Relaxed structures: Cu5Sn4 with Pt on 5 of 15 Cu sites and Pb on 5 of 12 Sn sites

The cell and atoms relaxed within their starting symmetry. The learned potential PET-MAD chose the sites of any additives.

The crystal (Cu10Pb5Pt5Sn7), relaxed in r2SCAN:
27
Lattice="7.4872 0.0078 -0.0131 -3.7369 6.3907 0.0672 -0.0185 0 10.5653" pbc="T T T"
Cu -1.36 6.384 0.09
Pb 1.379 6.37 0.067
Sn 1.006 2.296 0.205
Pt 3.609 2.107 1.344
Cu -0.437 4.3 1.373
Cu -3.604 6.365 1.352
Sn 6.173 1.961 2.602
Cu 4.807 4.247 2.608
Pb 2.117 4.356 2.611
Sn 2.477 0.127 2.841
Cu 3.651 2.282 3.965
Pt -0.324 4.173 4.027
Pt 3.732 6.396 4.026
Sn 1.092 2.165 5.183
Pb 1.147 6.374 5.332
Sn 4.816 4.287 5.434
Cu 0.042 0.117 6.644
Pt 3.461 2.165 6.557
Cu -0.184 4.089 6.641
Sn -1.27 6.25 7.811
Pb 2.409 4.506 7.944
Pb 5.84 2.033 8.041
Cu 1.045 2.132 7.958
Cu 0.15 0.08 9.261
Cu 3.28 2.048 9.262
Pt -0.222 4.251 9.306
Sn 4.697 4.113 10.401
